Relaxed structures: P3121 B2O3(01-11) on P63/mmc WS2(0001)

2 cells of B2O3(01-11) on 9 of WS2(0001), with [2-1-10] along [5-4-10]; the film is strained by +4.0% and −3.5% in the plane and +0.3% along its normal. The learned potential PET-MAD placed the film on the substrate, for up to three pairs of terminations. DFT then relaxed up to 6 Å on each side of the interface, with the rest of the substrate held and the rest of the film rigid, and the same atoms of each slab alone.

The interface (60 B, 90 O, 72 S and 36 W atoms), relaxed in r2SCAN+rVV10:
258
Lattice="-1.5837 8.2292 0 -9.5022 0 0 0 0 53.76" pbc="T T F"
S -7.917 0.913 6.668
S -4.75 0.913 6.668
S -1.582 0.913 6.668
S -9.501 3.656 6.668
S -6.334 3.656 6.668
S -3.166 3.656 6.668
S -7.917 6.399 6.668
S -4.75 6.399 6.668
S -1.583 6.399 6.668
W -9.503 1.827 8.229
W -6.335 1.827 8.229
W -3.168 1.827 8.229
W -7.919 4.57 8.229
W -4.752 4.57 8.229
W -1.584 4.57 8.229
W -9.503 7.314 8.229
W -6.335 7.314 8.229
W -3.168 7.314 8.229
S -7.918 0.914 9.792
S -4.751 0.914 9.792
S -1.584 0.914 9.792
S -9.502 3.657 9.792
S -6.335 3.657 9.792
S -3.167 3.657 9.792
S -7.918 6.4 9.792
S -4.751 6.4 9.792
S -1.584 6.4 9.792
S -9.502 1.829 12.844
S -6.335 1.829 12.844
S -3.167 1.829 12.844
S -7.918 4.572 12.844
S -4.751 4.572 12.844
S -1.584 4.572 12.844
S -9.502 7.315 12.844
S -6.335 7.315 12.844
S -3.167 7.315 12.844
W -7.918 0.914 14.406
W -4.751 0.914 14.406
W -1.584 0.914 14.406
W -9.502 3.657 14.406
W -6.335 3.657 14.406
W -3.167 3.657 14.406
W -7.918 6.401 14.406
W -4.751 6.401 14.406
W -1.584 6.401 14.406
S -9.502 1.829 15.968
S -6.335 1.829 15.968
S -3.167 1.829 15.968
S -7.918 4.572 15.968
S -4.751 4.572 15.968
S -1.584 4.572 15.968
S -9.502 7.315 15.968
S -6.335 7.315 15.968
S -3.167 7.315 15.968
S -7.918 0.914 19.054
S -4.751 0.914 19.054
S -1.584 0.914 19.054
S -9.502 3.657 19.054
S -6.335 3.657 19.054
S -3.167 3.657 19.054
S -7.918 6.401 19.054
S -4.751 6.401 19.054
S -1.584 6.401 19.054
W -9.502 1.829 20.616
W -6.335 1.829 20.616
W -3.167 1.829 20.616
W -7.918 4.572 20.616
W -4.751 4.572 20.616
W -1.584 4.572 20.616
W -9.502 7.315 20.616
W -6.335 7.315 20.616
W -3.167 7.315 20.616
S -7.918 0.914 22.178
S -4.751 0.914 22.178
S -1.584 0.914 22.178
S -9.502 3.657 22.178
S -6.335 3.657 22.178
S -3.167 3.657 22.178
S -7.918 6.401 22.178
S -4.751 6.401 22.178
S -1.584 6.401 22.178
S -7.924 2.728 25.28
S -4.753 2.729 25.269
S -1.584 2.73 25.286
S -9.508 5.479 25.28
S -6.34 5.474 25.259
S -3.156 5.482 25.271
S -7.927 8.221 25.276
S -4.744 8.224 25.275
S -1.583 8.221 25.289
W -6.338 1.821 26.839
W -3.173 1.82 26.843
W -7.923 4.559 26.833
W -4.748 4.566 26.817
W -1.584 4.561 26.842
W -9.503 7.303 26.847
W -6.333 7.306 26.826
W -3.169 7.304 26.843
W -9.504 1.819 26.85
S -7.917 2.737 28.412
S -1.589 2.732 28.41
S -4.761 2.757 28.386
S -9.5 5.472 28.411
S -6.331 5.47 28.368
S -3.169 5.472 28.399
S -7.91 8.215 28.398
S -4.755 8.217 28.402
S -1.586 8.217 28.415
O -4.011 1.699 31.067
O -4.876 5.873 31.056
O -6.345 1.31 31.299
O -7.202 5.386 31.311
B -5.035 0.917 31.488
O -2.634 3.524 31.538
B -5.87 5.055 31.489
O -3.417 7.631 31.523
O -0.83 1.472 31.724
O -1.63 5.586 31.745
B -0.731 0.113 31.811
B -1.529 4.229 31.826
B -3.319 2.446 31.989
B -4.139 6.58 31.978
B -9.419 2.395 32.12
O -9.791 3.707 32.1
O -10.586 7.822 32.114
B -10.222 6.509 32.153
O -5.572 3.985 32.316
O -6.367 8.071 32.318
B -7.103 1.313 32.44
B -7.931 5.408 32.469
O -8.168 2.138 32.567
O -8.982 6.243 32.631
O -3.462 2.096 33.313
O -4.26 6.226 33.303
B -6.231 4.075 33.509
B -7.034 8.181 33.505
O -6.594 0.715 33.58
O -7.39 4.817 33.597
B -3.209 2.751 34.486
O -2.569 3.959 34.452
B -4.008 6.869 34.481
O -3.366 8.076 34.451
O -5.699 3.447 34.588
O -6.511 7.551 34.585
O -0.663 1.784 35.041
O -1.452 5.899 35.039
B -1.254 0.62 35.448
O -9.214 3.856 35.443
B -2.042 4.735 35.449
O -10.008 7.978 35.439
B -9.105 2.502 35.491
B -9.896 6.621 35.49
O -4.323 6.208 35.65
O -3.522 2.091 35.655
B -7.488 0.682 35.783
O -7.892 1.983 35.844
B -8.282 4.796 35.784
O -8.684 6.098 35.846
B -6.017 3.714 35.896
B -6.814 7.824 35.895
O -6.233 0.428 36.261
O -7.025 4.543 36.261
O -1.451 0.285 36.761
B -4.104 2.454 36.835
O -2.243 4.399 36.761
B -4.896 6.569 36.835
O -5.199 3.273 36.894
O -5.991 7.387 36.894
B -1.233 1.002 37.912
O -0.595 2.214 37.865
B -2.025 5.117 37.912
O -1.387 6.329 37.865
O -3.629 1.89 37.992
O -4.421 6.005 37.992
O -8.193 0.059 38.448
O -8.984 4.174 38.448
O -7.231 2.139 38.83
O -8.023 6.253 38.83
B -7.127 0.783 38.897
B -9.573 3.006 38.858
B -7.919 4.897 38.897
B -10.365 7.121 38.858
O -1.558 0.364 39.082
O -2.35 4.478 39.082
B -6.316 3.076 39.216
B -7.107 7.19 39.216
O -5.933 0.258 39.288
B -4.006 2.069 39.296
O -6.725 4.372 39.288
B -4.798 6.183 39.296
O -5.055 2.841 39.678
O -5.847 6.956 39.678
O -9.775 2.698 40.178
O -10.567 6.812 40.178
B -2.134 0.753 40.252
O -3.229 1.571 40.311
B -2.926 4.867 40.252
O -4.021 5.686 40.311
O -8.127 0.512 41.282
B -9.557 3.415 41.328
O -8.919 4.627 41.282
B -10.349 7.529 41.328
O -1.659 0.189 41.408
O -2.451 4.303 41.408
O -7.014 2.472 41.865
O -7.806 6.587 41.865
O -5.261 0.437 42.246
O -6.053 4.552 42.246
B -7.603 1.305 42.275
B -5.949 3.195 42.314
B -8.395 5.419 42.275
B -6.741 7.31 42.314
O -9.884 2.805 42.524
O -10.676 6.919 42.524
B -4.344 1.382 42.61
O -4.735 2.678 42.647
B -5.136 5.496 42.61
O -5.527 6.792 42.647
B -2.046 0.365 42.715
B -2.837 4.48 42.715
O -3.101 1.121 43.093
O -3.893 5.235 43.093
O -7.752 0.956 43.582
O -8.543 5.071 43.582
B -0.943 3.233 43.706
O -2.068 4.009 43.74
B -1.734 7.348 43.706
O -2.86 8.123 43.74
O -6.747 2.876 44.573
O -7.539 6.99 44.573
B -7.455 1.707 44.674
B -8.247 5.821 44.674
O -9.941 2.755 44.881
O -10.733 6.87 44.881
O -5.07 0.706 45.53
O -5.862 4.82 45.53
B -6.423 3.594 45.71
B -7.214 7.709 45.71
O -7.907 1.28 45.888
B -3.994 1.417 45.936
O -4.131 2.774 45.945
O -8.699 5.394 45.888
B -4.786 5.531 45.936
O -4.923 6.888 45.945
B -0.755 2.954 46.216
B -1.547 7.068 46.216
O -2.81 0.898 46.337
B -3.184 3.718 46.265
O -3.602 5.012 46.337
B -3.976 7.832 46.265
O -1.917 3.476 46.65
O -2.709 7.591 46.65
B -8.056 2.364 46.739
B -8.848 6.479 46.739
O -6.989 3.222 46.911
O -7.781 7.337 46.911
O -9.301 2.688 47.173
O -10.093 6.803 47.173

The strained slab of P3121 B2O3(01-11) alone (60 B and 90 O atoms), relaxed in r2SCAN+rVV10:
150
Lattice="-1.5837 8.2292 0 -9.5022 0 0 0 0 30.24" pbc="T T F"
O -4.075 1.747 7.053
O -4.869 5.861 7.056
O -6.398 1.262 7.3
O -7.192 5.377 7.302
B -5.069 0.932 7.484
B -5.862 5.047 7.491
O -2.634 3.511 7.557
O -3.426 7.625 7.558
O -1.645 5.581 7.849
B -0.759 0.105 7.922
O -0.854 1.466 7.85
B -1.552 4.221 7.922
B -3.357 2.454 7.991
B -4.15 6.567 7.993
B -9.442 2.395 8.231
O -9.818 3.707 8.232
B -10.232 6.508 8.23
O -10.608 7.82 8.232
O -5.574 3.98 8.325
O -6.365 8.097 8.322
B -7.118 1.309 8.466
B -7.91 5.421 8.469
O -8.171 2.145 8.625
O -8.961 6.259 8.626
O -3.497 2.104 9.319
O -4.289 6.216 9.322
B -6.232 4.082 9.517
B -7.022 8.195 9.515
O -6.587 0.723 9.603
O -7.381 4.837 9.606
B -3.232 2.747 10.495
O -2.589 3.954 10.464
B -4.023 6.86 10.496
O -3.38 8.067 10.471
O -5.708 3.457 10.606
O -6.5 7.572 10.605
O -0.672 1.781 11.052
O -1.467 5.893 11.054
B -1.264 0.618 11.464
B -9.115 2.499 11.511
O -9.226 3.856 11.459
B -2.059 4.729 11.462
B -9.908 6.61 11.514
O -10.019 7.966 11.459
O -3.536 2.088 11.668
O -4.326 6.202 11.669
B -7.503 0.677 11.805
B -8.292 4.793 11.804
O -7.902 1.98 11.868
B -6.029 3.714 11.914
O -8.693 6.093 11.869
B -6.821 7.829 11.914
O -6.243 0.427 12.277
O -7.035 4.542 12.277
O -1.461 0.284 12.776
O -2.253 4.398 12.776
B -4.114 2.454 12.851
O -5.209 3.272 12.91
B -4.906 6.568 12.851
O -6.001 7.386 12.91
B -1.243 1.001 13.927
O -0.605 2.213 13.881
B -2.034 5.116 13.927
O -1.397 6.328 13.881
O -3.639 1.889 14.007
O -4.431 6.004 14.007
O -8.202 0.059 14.464
O -8.994 4.173 14.464
O -7.241 2.138 14.845
O -8.033 6.253 14.845
B -7.137 0.782 14.912
B -9.583 3.006 14.874
B -7.929 4.896 14.912
B -10.374 7.12 14.874
O -1.568 0.363 15.098
O -2.36 4.478 15.098
B -6.326 3.075 15.232
B -7.117 7.189 15.232
O -5.943 0.257 15.304
B -4.016 2.068 15.312
O -6.735 4.372 15.304
B -4.808 6.183 15.312
O -5.065 2.84 15.694
O -5.857 6.955 15.694
O -9.785 2.697 16.193
O -10.577 6.811 16.193
B -2.144 0.752 16.268
O -3.239 1.57 16.327
B -2.936 4.866 16.268
O -4.031 5.685 16.327
O -8.137 0.511 17.298
B -9.567 3.414 17.344
O -8.929 4.626 17.298
B -10.358 7.529 17.344
O -1.669 0.188 17.424
O -2.461 4.302 17.424
O -7.024 2.472 17.881
O -7.816 6.586 17.881
O -5.271 0.436 18.262
B -7.613 1.304 18.291
B -5.959 3.195 18.329
O -6.063 4.551 18.262
B -8.404 5.418 18.291
B -6.751 7.309 18.329
O -9.894 2.804 18.539
O -10.686 6.919 18.539
B -4.354 1.381 18.626
B -5.145 5.495 18.626
B -2.056 0.364 18.73
O -4.745 2.677 18.663
B -2.847 4.479 18.73
O -5.537 6.792 18.663
O -3.111 1.12 19.109
O -3.903 5.234 19.109
O -7.762 0.955 19.598
O -8.553 5.07 19.598
B -0.953 3.232 19.721
B -1.744 7.347 19.721
O -2.078 4.008 19.755
O -2.87 8.122 19.755
O -6.757 2.875 20.588
O -7.549 6.989 20.588
B -7.465 1.706 20.69
B -8.257 5.82 20.69
O -9.951 2.755 20.896
O -10.743 6.869 20.896
O -5.08 0.705 21.545
O -5.872 4.819 21.545
B -6.432 3.594 21.726
B -7.224 7.708 21.726
O -7.917 1.279 21.904
O -8.709 5.394 21.904
B -4.004 1.416 21.952
O -4.141 2.773 21.961
B -4.796 5.53 21.952
O -4.933 6.887 21.961
B -0.765 2.953 22.232
B -1.557 7.068 22.232
B -3.194 3.717 22.281
B -3.986 7.831 22.281
O -2.82 0.897 22.352
O -3.612 5.012 22.352
O -1.927 3.476 22.665
O -2.719 7.59 22.665
B -8.066 2.363 22.754
B -8.857 6.478 22.754
O -6.999 3.221 22.927
O -7.791 7.336 22.927
O -9.311 2.687 23.189
O -10.103 6.802 23.189
